Relaxed point defects in Mn3CoSi4 (R3)

Each is one defect in a periodic cell, named by the atoms that it adds and removes. Nearby atoms may have rearranged, and its site needn't be the most stable one. Unless it was free, the lattice is the bulk crystal's, which may come from another functional.

One interstitial Se atom (Co8Mn24SeSi32, net moment 45.7 μB), relaxed in r2SCAN with the lattice free:
65
Lattice="6.4549 3.7331 5.2562 -6.4334 3.714 5.2434 -0.0059 -7.4608 5.2596" pbc="T T T"
Si 0.072 0.057 1.72
Mn -2.311 0.563 2.493
Mn 0.835 -2.232 2.599
Mn 1.65 1.793 2.572
Si -0.552 2.242 3.19
Si -1.676 -1.659 3.283
Co -0.235 -0.011 3.945
Si 1.949 -0.019 3.855
Si -3.282 1.848 4.197
Si -0.079 -3.699 4.346
Si 3.39 1.911 4.351
Mn 0.994 2.29 5.147
Mn -2.332 -3.197 5.187
Mn 1.635 -1.969 5.175
Mn -2.545 -0.543 5.187
Mn -5.547 2.431 5.196
Mn -1.499 3.581 5.188
Mn 4.954 3.631 5.195
Si -1.597 -5.346 5.897
Si -0.568 -1.659 5.937
Si 2.701 4.099 5.901
Si -4.827 0.197 5.969
Se -0.982 1.208 5.978
Si 5.477 1.274 5.957
Si -3.796 4.067 5.968
Si 2.238 -4.232 6.154
Si 1.945 0.139 6.272
Co -3.208 1.839 6.35
Co -0.005 -3.773 6.637
Co 3.324 1.95 6.62
Si -3.302 -1.918 6.964
Si 3.253 -1.928 6.998
Si 0.106 3.727 6.99
Mn 1.692 5.467 7.713
Mn -2.523 -4.191 7.751
Mn -5.57 -1.42 7.824
Mn 0.893 -1.396 7.814
Mn 4.813 -0.084 7.814
Mn 0.805 1.433 7.797
Mn -2.29 4.126 7.84
Mn -1.666 -0.113 7.877
Si -4.83 -3.536 8.545
Si 2.266 3.122 8.526
Si -0.513 6.01 8.547
Si 1.7 -3.493 8.584
Si -0.932 -2.554 8.551
Si 5.423 -2.434 8.622
Si -3.161 1.866 8.567
Si 2.597 0.283 8.69
Si -4.128 -0.179 9.007
Si -0.907 2.058 9.11
Co -3.091 -2.094 9.24
Co 0.178 3.945 9.233
Co 3.251 -1.882 9.295
Si 0.04 -0.135 9.615
Mn 0.729 -2.368 10.426
Mn -5.646 -2.235 10.4
Mn -2.3 0.475 10.416
Mn 1.503 1.778 10.398
Mn -2.419 3.292 10.447
Si -1.58 -1.646 11.191
Si 2.235 -0.59 11.164
Si -0.681 2.043 11.46
Co 0.061 -0.108 11.893
Mn -2.422 -0.461 13.065
